Relaxed structures from a DFT study of Si on In's site at the coherent twin boundary on (111) in InP (F-43m); a rotation twin

They can include metastable forms, forms that only their symmetry keeps from distorting, and reference structures, such as a clean host or a free molecule. Many lattices were held, and may come from another functional. Learned potentials proposed many of the starting structures, and made any amorphous part.

A periodic cell with the fault and a point defect at one site (119 In, 120 P and 1 Si atoms, charge +1), relaxed in r2SCAN:
240
Lattice="12.6145 -7.283 0 0 14.566 0 0 0 34.3467" pbc="T T T"
In 10.534 -3.654 0.024
In 6.29 3.629 0.024
In 2.105 10.945 0.024
P 6.323 -3.652 2.571
P 10.552 -3.665 2.621
P 4.217 -0.007 2.57
P 8.426 -0.009 2.571
P 6.271 3.618 2.621
P 10.5 3.631 2.572
P 2.105 3.652 2.569
P 0.001 7.298 2.571
P 4.208 7.298 2.571
P 8.397 7.274 2.571
P 12.607 7.276 2.569
P 2.105 10.968 2.621
In 6.325 -1.224 3.409
In 10.529 -1.22 3.432
In 8.4 2.416 3.432
In 2.104 6.086 3.409
In 6.294 6.063 3.432
In 10.498 6.059 3.409
In -0.001 9.725 3.432
In 4.21 9.725 3.432
In 8.424 9.699 3.432
In 2.105 -1.155 3.454
In 0.054 2.397 3.453
In 4.155 2.397 3.454
P 8.459 -4.877 6.01
P 6.328 -1.226 5.984
P 10.556 -1.245 6.009
P 8.362 2.405 6.009
P 6.265 6.037 6.009
P 2.103 6.091 5.984
P 10.493 6.057 5.984
P 0.007 9.763 6.01
P 4.2 9.762 6.01
P 2.104 -0.963 6.089
P 0.217 2.302 6.088
P 3.989 2.301 6.089
In 4.213 -2.364 6.881
In 8.433 -2.441 6.867
Si 2.102 1.214 6.857
In 6.256 1.175 6.881
In 10.513 1.214 6.862
In 0.06 4.828 6.881
In 4.146 4.828 6.882
In 8.389 4.842 6.867
In 12.609 4.92 6.881
In 2.104 8.521 6.867
In 6.308 8.496 6.862
In 10.566 8.458 6.881
P 2.102 1.214 9.173
P 4.213 -2.426 9.446
P 8.41 -2.428 9.443
P 6.31 1.206 9.446
P 10.512 1.214 9.438
P 0.005 4.862 9.446
P 4.199 4.862 9.446
P 8.408 4.855 9.442
P 12.605 4.857 9.446
P 2.102 8.498 9.443
P 6.307 8.497 9.438
P 10.508 8.489 9.446
In 2.102 -1.204 10.234
In 0.008 2.423 10.234
In 4.196 2.423 10.235
In 8.404 -4.853 10.304
In 6.313 -1.218 10.318
In 10.507 -1.21 10.304
In 8.414 2.43 10.304
In 2.102 6.077 10.318
In 6.311 6.073 10.304
In 10.504 6.065 10.318
In -0.001 9.705 10.304
In 4.205 9.705 10.304
P 2.101 -1.183 12.812
P 0.024 2.414 12.812
P 4.178 2.414 12.812
P 6.31 -1.215 12.88
P 10.517 -1.214 12.87
P 8.404 2.423 12.87
P 12.611 2.435 12.87
P 2.101 6.075 12.881
P 6.299 6.07 12.87
P 10.506 6.068 12.881
P 4.206 9.718 12.87
P 8.412 9.706 12.87
In 10.531 -3.652 13.703
In 6.312 -3.644 13.738
In 0 0.002 13.721
In 4.201 0.002 13.721
In 8.414 -0.003 13.739
In 12.613 0.008 13.738
In 2.101 3.641 13.721
In 6.286 3.631 13.702
In 10.504 3.639 13.739
In 4.203 7.291 13.739
In 8.402 7.28 13.739
In 2.101 10.949 13.703
P 6.308 -3.641 16.306
P 10.522 -3.647 16.279
P 0.001 0.003 16.291
P 4.2 0.003 16.291
P 8.41 0 16.307
P 2.101 3.64 16.291
P 6.295 3.637 16.279
P 10.508 3.642 16.307
P -0.001 7.288 16.306
P 4.203 7.288 16.307
P 8.406 7.283 16.307
P 2.101 10.939 16.279
In 10.513 -6.069 17.16
In 4.203 -2.424 17.159
In 8.419 -2.433 17.156
In 2.101 1.215 17.163
In 6.303 1.214 17.159
In 10.51 1.215 17.171
In 0 4.856 17.159
In 4.201 4.855 17.159
In 8.397 4.851 17.156
In 12.613 4.859 17.159
In 2.101 8.511 17.156
In 6.306 8.499 17.171
P 10.512 -6.068 19.733
P 4.203 -2.425 19.733
P 8.413 -2.429 19.731
P 2.101 1.215 19.735
P 6.305 1.215 19.733
P 10.511 1.215 19.742
P 0 4.855 19.733
P 4.203 4.856 19.733
P 8.404 4.854 19.731
P 2.101 8.504 19.731
P 6.306 8.498 19.742
P 0 12.141 19.733
In 8.41 -4.855 20.598
In 2.101 -1.212 20.597
In 6.309 -1.214 20.591
In 10.512 -1.214 20.598
In -0.001 2.428 20.597
In 4.203 2.429 20.597
In 8.406 2.428 20.598
In 2.101 6.074 20.591
In 6.304 6.069 20.598
In 10.508 6.069 20.591
In -0.001 9.714 20.598
In 4.203 9.714 20.598
P 8.41 -4.855 23.172
P 2.102 -1.212 23.172
P 6.308 -1.214 23.167
P 10.512 -1.214 23.172
P 0 2.428 23.172
P 4.203 2.428 23.172
P 8.408 2.428 23.172
P 2.102 6.071 23.167
P 6.306 6.069 23.172
P 10.511 6.069 23.167
P -0.001 9.712 23.172
P 4.204 9.712 23.172
In 6.307 -3.64 24.034
In 10.512 -3.642 24.034
In 4.206 -0.001 24.035
In 8.409 -0.001 24.034
In 2.102 3.644 24.035
In 6.306 3.642 24.034
In 10.511 3.643 24.034
In 0 7.283 24.034
In 4.203 7.284 24.034
In 8.41 7.282 24.034
In 12.612 7.282 24.035
In 2.102 10.926 24.034
P 6.308 -3.641 26.619
P 10.513 -3.642 26.618
P 4.208 -0.002 26.62
P 8.41 -0.001 26.619
P 2.103 3.644 26.62
P 6.307 3.641 26.618
P 10.512 3.642 26.619
P 0.001 7.282 26.619
P 4.205 7.282 26.619
P 8.411 7.282 26.619
P 12.613 7.281 26.62
P 2.103 10.925 26.618
In 8.411 -4.855 27.472
In 2.103 -1.214 27.473
In 6.31 -1.215 27.48
In 10.513 -1.215 27.472
In 0.001 2.427 27.473
In 4.206 2.427 27.473
In 8.41 2.428 27.472
In 2.103 6.071 27.48
In 6.308 6.068 27.472
In 10.511 6.068 27.48
In 0.001 9.711 27.472
In 4.205 9.711 27.472
P 8.412 -4.857 30.051
P 6.313 -1.218 30.062
P 10.514 -1.216 30.051
P 0.001 2.427 30.053
P 4.207 2.427 30.053
P 8.41 2.426 30.051
P 2.104 6.073 30.062
P 6.308 6.067 30.051
P 10.509 6.065 30.062
P 0.002 9.71 30.051
P 4.206 9.711 30.051
P 2.104 13.35 30.053
In 10.513 -6.07 30.908
In 4.206 -2.43 30.908
In 8.419 -2.433 30.915
In 2.104 1.213 30.901
In 6.31 1.213 30.908
In 10.514 1.213 30.9
In 8.404 4.85 30.916
In 0.001 4.854 30.908
In 4.207 4.855 30.908
In 2.104 8.504 30.915
In 6.309 8.496 30.9
In 0.002 12.136 30.908
P 4.21 -2.431 33.492
P 8.43 -2.44 33.501
P 2.105 1.212 33.484
P 6.313 1.21 33.492
P 10.514 1.212 33.48
P 8.393 4.843 33.502
P 0.002 4.858 33.492
P 4.207 4.858 33.492
P 2.105 8.517 33.501
P 6.309 8.495 33.48
P 10.511 8.493 33.492
P -0.001 12.134 33.492
In 6.318 -3.646 34.337
In 0.002 -0.002 34.329
In 4.208 -0.002 34.329
In 8.419 -0.007 34.337
In 2.105 3.641 34.329
In 10.506 3.637 34.337
In 0.004 7.29 34.337
In 4.206 7.29 34.337
In 8.405 7.276 34.337

A periodic cell with the fault and a point defect at one site (119 In, 120 P and 1 Si atoms, charge +1), relaxed in r2SCAN:
240
Lattice="12.6145 -7.283 0 0 14.566 0 0 0 34.3467" pbc="T T T"
In 6.309 -3.637 0.002
In 10.515 -3.645 0.003
In 10.509 3.638 0.003
In 0.004 7.282 0.002
In 8.405 7.282 0.003
In 2.101 10.929 0.003
P 6.31 -3.632 2.587
P 10.52 -3.648 2.588
P 4.205 -0.009 2.566
P 8.412 -0.001 2.577
P 2.095 3.646 2.566
P 6.315 3.646 2.565
P 10.505 3.635 2.587
P 0.01 7.28 2.587
P 4.206 7.285 2.577
P 8.401 7.28 2.587
P 12.613 7.282 2.578
P 2.101 10.934 2.588
In 8.41 -4.855 3.434
In 2.101 -1.201 3.443
In 6.31 -1.202 3.442
In 10.516 -1.215 3.426
In 0.01 2.42 3.443
In 4.205 2.428 3.368
In 8.401 2.42 3.442
In 2.115 6.065 3.442
In 6.296 6.065 3.442
In 10.509 6.067 3.426
In 0.001 9.711 3.434
In 4.206 9.715 3.426
P 4.206 2.428 5.947
P 8.411 -4.855 6.017
P 2.106 -1.19 6.034
P 6.307 -1.191 6.034
P 10.513 -1.214 6.006
P 0.022 2.418 6.034
P 8.39 2.418 6.034
P 2.123 6.056 6.034
P 6.29 6.056 6.034
P 10.514 6.07 6.006
P 0.001 9.711 6.017
P 4.206 9.71 6.006
In 10.518 -6.07 6.867
In 4.206 -2.429 6.857
In 8.41 -2.423 6.867
In 2.152 1.242 6.889
In 6.261 1.241 6.888
In 10.509 1.213 6.868
In 4.206 4.801 6.888
In 0 4.856 6.857
In 8.412 4.856 6.857
In 2.107 8.494 6.867
In 6.305 8.493 6.868
In 0.003 12.143 6.867
P 12.6 -2.418 9.441
P 8.428 4.865 9.44
P 4.206 12.12 9.441
P 10.56 -6.053 9.451
P 8.373 -2.395 9.451
P 10.466 1.23 9.452
P 2.321 1.339 9.53
P 6.091 1.34 9.53
P 4.206 4.604 9.53
P 2.113 8.448 9.451
P 6.299 8.448 9.452
P 0.039 12.171 9.452
In 8.411 -4.856 10.295
In 2.155 -1.184 10.317
In 6.257 -1.184 10.317
In 10.494 -1.203 10.309
Si 4.205 2.427 10.299
In 0.053 2.457 10.317
In 8.359 2.457 10.317
In 2.104 6.01 10.317
In 6.308 6.009 10.317
In 10.533 6.08 10.309
In 0.001 9.711 10.295
In 4.206 9.688 10.309
P 4.206 2.428 12.602
P 8.41 -4.855 12.864
P 12.613 -4.864 12.876
P 6.317 -1.212 12.875
P 10.515 -1.216 12.876
P 8.413 2.418 12.875
P 2.11 6.076 12.875
P 6.302 6.076 12.875
P 10.51 6.068 12.876
P 0.001 9.711 12.864
P 4.205 9.713 12.876
P 2.094 13.354 12.876
In 10.508 -3.642 13.736
In 4.206 0.008 13.665
In 8.419 -0.005 13.747
In 12.613 0.004 13.735
In 2.11 3.637 13.665
In 6.301 3.637 13.666
In 10.518 3.641 13.736
In 4.205 7.293 13.747
In 8.413 7.287 13.736
In 12.606 7.278 13.748
In 2.101 10.92 13.736
In 6.31 10.92 13.735
P 4.205 0.03 16.244
P 2.129 3.626 16.243
P 6.281 3.626 16.244
P 6.31 -3.636 16.302
P 10.516 -3.647 16.302
P 8.413 -0.002 16.311
P 10.508 3.636 16.302
P 0.007 7.282 16.302
P 4.205 7.286 16.311
P 8.403 7.282 16.302
P 12.611 7.281 16.312
P 2.1 10.931 16.302
In 4.205 -2.404 17.134
In 0.021 4.843 17.134
In 8.389 4.843 17.135
In 8.416 -2.431 17.171
In 2.104 1.215 17.153
In 6.305 1.215 17.154
In 10.517 1.209 17.171
In 4.205 4.853 17.154
In 12.608 4.852 17.171
In 2.103 8.503 17.171
In 6.306 8.503 17.171
In 10.507 8.492 17.171
P 4.204 -2.415 19.711
P 8.412 -2.429 19.739
P 2.105 1.215 19.724
P 6.303 1.215 19.724
P 10.514 1.211 19.739
P 0.011 4.848 19.711
P 8.398 4.848 19.711
P 4.204 4.851 19.724
P 12.611 4.854 19.739
P 2.102 8.499 19.739
P 6.306 8.499 19.739
P 10.509 8.494 19.739
In 8.409 -4.856 20.603
In 2.102 -1.212 20.591
In 6.306 -1.212 20.592
In 10.522 -1.221 20.588
In 0.001 2.426 20.591
In 4.204 2.427 20.596
In 8.407 2.426 20.591
In 2.103 6.067 20.592
In 6.304 6.067 20.591
In 10.5 6.062 20.589
In -0.001 9.71 20.603
In 4.204 9.723 20.588
P 8.409 -4.856 23.173
P 2.102 -1.213 23.164
P 6.305 -1.213 23.164
P 10.516 -1.217 23.162
P 0 2.427 23.164
P 4.204 2.427 23.168
P 8.407 2.427 23.164
P 2.102 6.068 23.164
P 6.305 6.068 23.164
P 10.506 6.066 23.162
P -0.001 9.71 23.173
P 4.204 9.716 23.162
In 6.306 -3.64 24.034
In 10.513 -3.643 24.034
In 4.204 0 24.034
In 8.411 -0.002 24.027
In 2.101 3.641 24.034
In 6.306 3.641 24.034
In 10.509 3.64 24.034
In 0 7.281 24.034
In 4.203 7.286 24.027
In 8.407 7.281 24.034
In 12.611 7.281 24.026
In 2.102 10.926 24.034
P 12.613 -7.283 26.61
P 6.306 -3.641 26.616
P 10.511 -3.642 26.615
P 4.204 -0.001 26.615
P 8.409 0 26.61
P 2.101 3.642 26.615
P 6.307 3.642 26.616
P 10.511 3.641 26.615
P -0.001 7.282 26.616
P 4.204 7.283 26.61
P 8.409 7.282 26.615
P 2.102 10.925 26.615
In 8.409 -4.855 27.473
In 12.613 -4.857 27.472
In 2.1 -1.214 27.472
In 6.308 -1.214 27.472
In 10.51 -1.213 27.472
In 4.204 2.428 27.472
In 8.409 2.426 27.472
In 2.102 6.07 27.472
In 6.305 6.07 27.472
In 10.512 6.07 27.472
In -0.001 9.711 27.473
In 4.204 9.71 27.472
P 10.509 -1.213 30.05
P 4.204 2.428 30.049
P 10.513 6.07 30.05
P 4.204 9.708 30.05
P 8.409 -4.855 30.051
P 12.612 -4.856 30.05
P 6.308 -1.215 30.05
P 8.41 2.427 30.05
P 2.101 6.071 30.05
P 6.307 6.07 30.05
P -0.001 9.711 30.051
P 2.101 13.351 30.05
In 10.51 -6.069 30.91
In 8.41 -2.429 30.91
In 12.612 -2.427 30.903
In 2.101 1.214 30.905
In 6.307 1.214 30.904
In 10.512 1.214 30.91
In 4.204 4.856 30.904
In 8.411 4.857 30.903
In 2.101 8.498 30.91
In 6.307 8.498 30.91
In -0.001 12.137 30.91
In 4.204 12.136 30.903
P 8.413 -2.429 33.492
P 12.61 -2.425 33.484
P 2.102 1.214 33.485
P 6.307 1.214 33.485
P 10.515 1.212 33.491
P 4.205 4.856 33.485
P 8.414 4.858 33.484
P 12.611 4.854 33.492
P 2.102 8.5 33.492
P 6.307 8.5 33.491
P 10.509 8.495 33.492
P 4.205 12.133 33.484
In 0 0 34.341
In 4.205 -0.005 34.33
In 8.41 0 34.341
In 2.098 3.644 34.331
In 6.312 3.644 34.33
In 4.205 7.283 34.341

A periodic cell with the fault and a point defect at one site (119 In, 120 P and 1 Si atoms, charge +1), relaxed in r2SCAN:
240
Lattice="12.6145 -7.283 0 0 14.566 0 0 0 34.3467" pbc="T T T"
In 10.524 -3.652 -0.002
In 6.31 -3.626 -0.003
In 4.205 0.062 0.024
In 2.156 3.611 0.023
In 6.254 3.611 0.023
In 10.5 3.631 -0.002
In 0.015 7.278 -0.003
In 8.395 7.279 -0.002
In 2.099 10.941 -0.002
P 10.559 -3.661 2.575
P 6.303 -3.592 2.575
P 8.425 -0.009 2.557
P 10.467 3.621 2.575
P 0.041 7.254 2.575
P 4.205 7.301 2.557
P 8.37 7.254 2.576
P 12.6 7.274 2.557
P 2.109 10.974 2.575
P 4.206 0.25 2.661
P 2.32 3.517 2.66
P 6.092 3.517 2.66
In 8.411 -4.855 3.426
In 2.102 -1.154 3.443
In 6.309 -1.154 3.443
In 10.533 -1.225 3.426
In 0.052 2.397 3.443
Si 4.206 2.427 3.429
In 8.359 2.397 3.443
In 2.155 6.041 3.443
In 6.256 6.041 3.443
In 10.493 6.058 3.426
In 0.001 9.711 3.426
In 4.206 9.734 3.426
P 4.206 2.427 5.734
P 8.411 -4.855 5.996
P 12.611 -4.849 6
P 6.305 -1.221 6.001
P 10.511 -1.213 5.994
P 8.415 2.434 6.001
P 2.096 6.069 6.001
P 6.316 6.069 6.001
P 10.515 6.07 5.994
P 0.001 9.71 5.996
P 4.206 9.708 5.994
P 2.107 13.345 6.001
In 2.109 1.217 6.797
In 6.303 1.217 6.798
In 4.206 4.848 6.798
In 8.417 -2.43 6.867
In 12.607 -2.423 6.87
In 10.518 1.209 6.867
In 8.419 4.86 6.87
In 12.609 4.853 6.867
In 2.105 8.503 6.867
In 6.307 8.503 6.867
In 10.508 8.492 6.867
In 4.206 12.128 6.87
P 10.516 -6.069 9.44
P 8.409 -2.426 9.44
P 12.613 -2.427 9.44
P 2.126 1.226 9.382
P 6.286 1.226 9.383
P 10.511 1.214 9.44
P 4.206 4.829 9.383
P 8.414 4.857 9.439
P 2.104 8.494 9.44
P 6.308 8.494 9.44
P 0.003 12.14 9.44
P 4.206 12.135 9.44
In 8.411 -4.856 10.303
In 2.107 -1.2 10.279
In 6.304 -1.2 10.279
In 10.51 -1.213 10.304
In 0.015 2.423 10.279
In 4.206 2.427 10.305
In 8.397 2.423 10.279
In 2.114 6.058 10.279
In 6.298 6.058 10.279
In 10.515 6.07 10.304
In 0.001 9.71 10.303
In 4.206 9.707 10.304
P 8.411 -4.856 12.87
P 2.103 -1.206 12.853
P 6.309 -1.206 12.853
P 10.515 -1.215 12.872
P 0.008 2.423 12.853
P 4.206 2.427 12.868
P 8.404 2.423 12.853
P 2.111 6.065 12.853
P 6.301 6.065 12.853
P 10.511 6.068 12.872
P 0.001 9.71 12.87
P 4.206 9.712 12.872
In 6.309 -3.634 13.724
In 10.519 -3.646 13.725
In 0.001 0 13.729
In 4.206 -0.003 13.728
In 8.41 0 13.729
In 2.101 3.642 13.728
In 6.31 3.642 13.728
In 10.506 3.636 13.725
In 0.008 7.279 13.724
In 4.206 7.282 13.729
In 8.403 7.279 13.725
In 2.103 10.932 13.725
P 6.308 -3.638 16.299
P 10.515 -3.643 16.299
P 0 0 16.301
P 4.205 0 16.301
P 8.41 0 16.301
P 2.103 3.641 16.301
P 6.307 3.641 16.301
P 10.509 3.64 16.299
P 0.003 7.281 16.299
P 4.205 7.283 16.301
P 8.407 7.281 16.299
P 2.103 10.928 16.299
In 4.205 -2.427 17.165
In 8.412 -2.429 17.161
In 2.103 1.214 17.163
In 6.308 1.214 17.163
In 10.515 1.212 17.161
In 0.001 4.855 17.165
In 4.205 4.855 17.163
In 8.409 4.854 17.165
In 12.613 4.854 17.16
In 2.103 8.499 17.161
In 6.308 8.499 17.161
In 10.51 8.495 17.161
P 10.511 -6.069 19.737
P 4.205 -2.427 19.741
P 8.41 -2.428 19.737
P 2.103 1.214 19.739
P 6.307 1.214 19.739
P 10.513 1.214 19.737
P 0 4.855 19.741
P 4.205 4.855 19.739
P 8.409 4.855 19.741
P 2.102 8.498 19.737
P 6.307 8.498 19.737
P -0.001 12.138 19.737
In 8.409 -4.855 20.597
In 2.101 -1.214 20.598
In 6.308 -1.214 20.598
In 10.511 -1.214 20.597
In -0.001 2.426 20.598
In 4.204 2.428 20.599
In 8.41 2.426 20.598
In 2.103 6.07 20.598
In 6.306 6.07 20.598
In 10.512 6.069 20.597
In 0 9.711 20.597
In 4.204 9.71 20.597
P 8.409 -4.855 23.175
P 2.1 -1.212 23.176
P 6.309 -1.212 23.176
P 10.511 -1.213 23.174
P -0.001 2.426 23.176
P 4.204 2.428 23.176
P 8.409 2.426 23.176
P 2.104 6.071 23.176
P 6.305 6.071 23.176
P 10.512 6.07 23.174
P -0.001 9.711 23.175
P 4.204 9.711 23.174
In 6.306 -3.641 24.034
In 10.512 -3.641 24.034
In 4.204 -0.001 24.035
In 8.411 -0.001 24.043
In 2.101 3.642 24.035
In 6.307 3.642 24.035
In 10.51 3.642 24.034
In -0.001 7.282 24.034
In 4.204 7.285 24.043
In 8.409 7.282 24.034
In 12.612 7.282 24.042
In 2.102 10.925 24.034
P 6.306 -3.64 26.621
P 10.512 -3.641 26.62
P 4.204 -0.001 26.622
P 8.414 -0.002 26.632
P 2.101 3.642 26.622
P 6.307 3.642 26.622
P 10.51 3.642 26.621
P 0 7.283 26.62
P 4.204 7.289 26.632
P 8.408 7.282 26.62
P 12.609 7.28 26.631
P 2.102 10.926 26.621
In 8.409 -4.855 27.469
In 12.613 -4.855 27.476
In 2.102 -1.214 27.476
In 6.306 -1.215 27.476
In 10.519 -1.218 27.484
In 4.204 2.428 27.469
In 8.41 2.429 27.476
In 2.101 6.07 27.476
In 6.308 6.07 27.476
In 10.504 6.065 27.484
In -0.001 9.711 27.469
In 4.204 9.72 27.484
P 8.409 -4.855 30.048
P -0.001 9.711 30.048
P 12.61 -4.857 30.059
P 6.31 -1.216 30.059
P 10.53 -1.224 30.069
P 4.204 2.428 30.051
P 8.412 2.426 30.059
P 2.101 6.073 30.059
P 6.307 6.073 30.059
P 10.492 6.058 30.069
P 4.204 9.733 30.069
P 2.098 13.35 30.059
In 4.204 -2.405 30.938
In 8.417 -2.43 30.904
In 2.101 1.214 30.896
In 6.307 1.214 30.897
In 10.518 1.208 30.904
In 0.019 4.844 30.938
In 8.389 4.844 30.938
In 4.204 4.857 30.896
In 12.606 4.853 30.904
In 2.103 8.505 30.904
In 6.305 8.505 30.904
In 10.505 8.491 30.904
P 4.204 -2.382 33.535
P 8.424 -2.435 33.485
P 2.093 1.208 33.484
P 6.317 1.208 33.484
P 10.525 1.206 33.485
P 0.039 4.833 33.535
P 8.37 4.833 33.536
P 12.6 4.848 33.485
P 4.205 4.867 33.484
P 2.103 8.513 33.485
P 6.307 8.513 33.485
P 10.499 8.489 33.485
In 8.425 -0.008 34.327
In 4.205 7.301 34.327
In 12.6 7.275 34.327

A periodic cell with the fault and a point defect at one site (119 In, 120 P and 1 Si atoms, charge +1), relaxed in r2SCAN:
240
Lattice="12.6145 -7.283 0 0 14.566 0 0 0 34.3467" pbc="T T T"
In 8.41 0 0.004
In 4.205 7.283 0.004
P 6.306 -3.641 2.575
P 10.511 -3.641 2.571
P 0 0 2.571
P 4.206 0.001 2.571
P 8.41 0 2.588
P 2.104 3.642 2.571
P 6.308 3.642 2.575
P 10.512 3.64 2.571
P 0 7.282 2.575
P 4.205 7.283 2.588
P 8.408 7.284 2.571
P 2.102 10.923 2.571
In 8.409 -4.855 3.427
In 2.104 -1.214 3.42
In 6.303 -1.215 3.435
In 10.516 -1.216 3.435
In 0 2.429 3.42
In 4.205 2.428 3.427
In 8.41 2.433 3.435
In 2.099 6.067 3.435
In 6.312 6.068 3.435
In 10.511 6.069 3.42
In 0 9.71 3.427
In 4.204 9.715 3.435
P 8.408 -4.854 6.008
P 2.101 -1.213 6.002
P 6.296 -1.216 6.019
P 10.52 -1.223 6.019
P 0 2.426 6.003
P 4.207 2.429 6.008
P 8.414 2.439 6.019
P 2.095 6.06 6.019
P 6.319 6.067 6.019
P 10.514 6.07 6.002
P 0 9.709 6.008
P 4.201 9.722 6.019
In 10.513 -6.069 6.852
In 4.189 -2.418 6.895
In 8.405 -2.425 6.862
In 2.102 1.214 6.852
In 6.312 1.217 6.862
In 10.512 1.209 6.862
In 0 4.837 6.895
In 4.21 4.858 6.862
In 8.426 4.865 6.894
In 2.103 8.492 6.862
In 6.303 8.5 6.862
In 0 12.14 6.852
P 10.501 -6.063 9.446
P 8.396 -2.421 9.45
P 2.113 1.22 9.446
P 6.32 1.222 9.45
P 10.513 1.199 9.45
P 4.219 4.862 9.45
P 2.101 8.481 9.45
P 6.295 8.505 9.45
P 0 12.126 9.446
P 4.165 -2.405 9.498
P 0 4.809 9.498
P 8.45 4.878 9.497
In 8.395 -4.847 10.291
In 2.049 -1.183 10.33
In 6.295 -1.204 10.305
In 10.509 -1.229 10.305
In 0 2.366 10.329
In 4.219 2.436 10.291
In 8.424 2.433 10.305
In 2.105 6.053 10.305
In 6.319 6.079 10.305
In 10.566 6.1 10.329
In 0 9.693 10.291
In 4.19 9.716 10.305
P 8.394 -4.847 12.867
P 10.518 -1.263 12.882
P 6.261 -1.194 12.882
P 4.22 2.436 12.867
P 8.45 2.457 12.882
P 2.096 6.019 12.882
P 6.353 6.089 12.882
P 0 9.693 12.867
P 4.165 9.74 12.882
P 1.886 -1.089 12.965
P 0 2.177 12.965
P 10.728 6.194 12.965
In 6.286 -3.63 13.736
Si -0.001 -0.001 13.734
In 8.409 0 13.731
In 6.328 3.653 13.736
In 0 7.259 13.736
In 4.204 7.282 13.731
In 10.512 -3.701 13.751
In 4.153 0.03 13.751
In 2.102 3.581 13.751
In 10.564 3.671 13.751
In 8.461 7.313 13.751
In 2.051 10.953 13.751
P 0 0 16.038
P 6.31 -3.644 16.305
P 10.518 -3.635 16.31
P 4.208 -0.009 16.31
P 8.41 0 16.301
P 2.097 3.648 16.309
P 6.304 3.639 16.305
P 10.503 3.643 16.31
P 0 7.286 16.305
P 4.205 7.283 16.301
P 8.406 7.274 16.309
P 2.111 10.925 16.31
In 10.519 -6.074 17.1
In 2.096 1.21 17.1
In 0 12.145 17.1
In 4.214 -2.434 17.179
In 8.406 -2.424 17.17
In 6.312 1.215 17.17
In 10.511 1.208 17.17
In 8.4 4.849 17.179
In 0 4.866 17.179
In 4.209 4.858 17.17
In 2.103 8.491 17.17
In 6.302 8.498 17.17
P 10.538 -6.084 19.678
P 4.208 -2.43 19.744
P 8.416 -2.429 19.736
P 2.077 1.199 19.678
P 6.303 1.208 19.736
P 10.509 1.219 19.736
P 0 4.859 19.743
P 4.198 4.854 19.736
P 8.406 4.853 19.743
P 2.104 8.502 19.736
P 6.311 8.491 19.736
P 0 12.167 19.678
In 8.429 -4.867 20.57
In 2.1 -1.213 20.586
In 6.312 -1.218 20.604
In 10.513 -1.208 20.604
In 0 2.425 20.586
In 4.184 2.416 20.57
In 8.403 2.425 20.604
In 2.101 6.075 20.604
In 6.302 6.065 20.604
In 10.513 6.07 20.586
In -0.001 9.733 20.57
In 4.21 9.708 20.604
P 8.421 -4.862 23.145
P 4.193 2.421 23.145
P 0 9.723 23.145
P 2.099 -1.213 23.156
P 6.309 -1.216 23.171
P 10.512 -1.212 23.171
P 0 2.424 23.156
P 8.407 2.427 23.171
P 2.101 6.071 23.171
P 6.305 6.067 23.171
P 10.514 6.07 23.156
P 4.207 9.71 23.171
In 6.317 -3.648 24.026
In 10.514 -3.644 24.03
In -0.001 -0.001 24.031
In 4.202 -0.002 24.03
In 8.409 -0.001 24.038
In 2.1 3.64 24.03
In 6.296 3.635 24.025
In 10.512 3.644 24.03
In -0.001 7.295 24.026
In 4.204 7.282 24.038
In 8.411 7.281 24.03
In 2.102 10.927 24.03
P 6.311 -3.644 26.606
P 10.512 -3.642 26.609
P 0 0 26.61
P 4.204 0 26.609
P 8.409 0 26.616
P 2.102 3.641 26.609
P 6.303 3.639 26.606
P 10.512 3.642 26.609
P 0 7.288 26.606
P 4.204 7.283 26.616
P 8.41 7.283 26.609
P 2.102 10.925 26.609
In 8.411 -4.856 27.473
In 2.102 -1.214 27.471
In 6.306 -1.216 27.469
In 10.514 -1.213 27.469
In 0 2.427 27.471
In 4.203 2.427 27.473
In 8.408 2.429 27.469
In 2.1 6.07 27.469
In 6.308 6.067 27.469
In 10.512 6.069 27.471
In 0 9.712 27.473
In 4.206 9.712 27.469
P 8.409 -4.855 30.048
P 2.102 -1.214 30.046
P 6.306 -1.214 30.045
P 10.512 -1.214 30.045
P 0 2.428 30.046
P 4.205 2.428 30.048
P 8.409 2.428 30.045
P 2.102 6.069 30.045
P 6.308 6.069 30.045
P 10.512 6.069 30.046
P 0 9.71 30.048
P 4.204 9.711 30.045
In 10.512 -6.069 30.905
In 4.205 -2.428 30.905
In 8.409 -2.426 30.906
In 2.102 1.214 30.905
In 6.309 1.213 30.906
In 10.511 1.213 30.906
In 0 4.855 30.905
In 4.205 4.857 30.906
In 8.41 4.855 30.905
In 2.103 8.496 30.906
In 6.306 8.496 30.906
In 0 12.138 30.905
P 10.511 -6.069 33.483
P 4.205 -2.428 33.483
P 8.408 -2.425 33.485
P 2.103 1.214 33.483
P 6.31 1.214 33.485
P 10.51 1.212 33.485
P 0 4.855 33.483
P 4.206 4.858 33.485
P 8.41 4.855 33.483
P 2.104 8.495 33.485
P 6.305 8.497 33.485
P 0 12.138 33.483
In 6.307 -3.641 34.341
In 10.511 -3.641 34.338
In 0 0 34.337
In 4.206 0.001 34.338
In 2.103 3.642 34.338
In 6.308 3.642 34.34
In 10.512 3.641 34.338
In 0 7.283 34.341
In 8.409 7.284 34.338
In 2.103 10.923 34.338
